Relaxed surfaces of ScHfN2 (P4/nmm)

Miller indices refer to the conventional cell with roughly a = 3.2 Å, c = 9.0 Å. A slab's termination, or an adsorbate's site, needn't be the most stable one. Unless it was free, the lattice is the bulk crystal's, which may come from another functional.

A (001) slab with H added as an adsorbate (HHf8N16Sc8), relaxed in RPBE with the first 16 atoms held:
33
Lattice="6.4415 0 0 0 6.4415 0 0 0 21.8234" pbc="T T F"
N 0.805 0.805 6.214
N 4.026 0.805 6.214
N 0.805 4.026 6.214
N 4.026 4.026 6.214
Hf 2.416 2.416 6.393
Hf 5.636 2.416 6.393
Hf 2.416 5.636 6.393
Hf 5.636 5.636 6.393
N 2.416 2.416 8.471
N 5.636 2.416 8.471
N 2.416 5.636 8.471
N 5.636 5.636 8.471
Sc 0.805 0.805 8.594
Sc 4.026 0.805 8.594
Sc 0.805 4.026 8.594
Sc 4.026 4.026 8.594
N 0.805 0.805 10.829
Sc 2.392 2.392 10.751
Sc 5.66 2.392 10.751
N 4.026 4.026 10.846
Sc 2.392 5.66 10.751
Sc 5.66 5.66 10.751
N 4.026 0.805 10.869
N 0.805 4.026 10.869
Hf 4.026 4.026 12.912
Hf 4.026 0.805 12.951
Hf 0.805 4.026 12.951
N 2.428 2.428 13.066
N 5.624 2.428 13.066
N 2.428 5.624 13.066
N 5.624 5.624 13.066
Hf 0.805 0.805 13.171
H 0.805 0.805 15.092

A (001) slab with H added as an adsorbate (HHf8N16Sc8), relaxed in RPBE with the first 16 atoms held:
33
Lattice="6.4415 0 0 0 6.4415 0 0 0 21.8234" pbc="T T F"
N 0.805 0.805 6.214
N 4.026 0.805 6.214
N 0.805 4.026 6.214
N 4.026 4.026 6.214
Hf 2.416 2.416 6.393
Hf 5.636 2.416 6.393
Hf 2.416 5.636 6.393
Hf 5.636 5.636 6.393
N 2.416 2.416 8.471
N 5.636 2.416 8.471
N 2.416 5.636 8.471
N 5.636 5.636 8.471
Sc 0.805 0.805 8.594
Sc 4.026 0.805 8.594
Sc 0.805 4.026 8.594
Sc 4.026 4.026 8.594
Sc 2.399 5.636 10.748
Sc 5.652 5.636 10.748
N 4.026 0.815 10.835
Sc 2.384 2.416 10.751
Sc 5.668 2.416 10.751
N 4.026 4.016 10.835
N 0.805 0.804 10.904
N 0.805 4.027 10.904
Hf 4.026 0.801 12.905
Hf 4.026 4.03 12.905
N 2.51 5.636 12.952
N 5.542 5.636 12.952
Hf 0.805 0.752 13.074
N 2.406 2.416 13.129
N 5.646 2.416 13.129
Hf 0.805 4.079 13.074
H 0.805 5.636 14.661
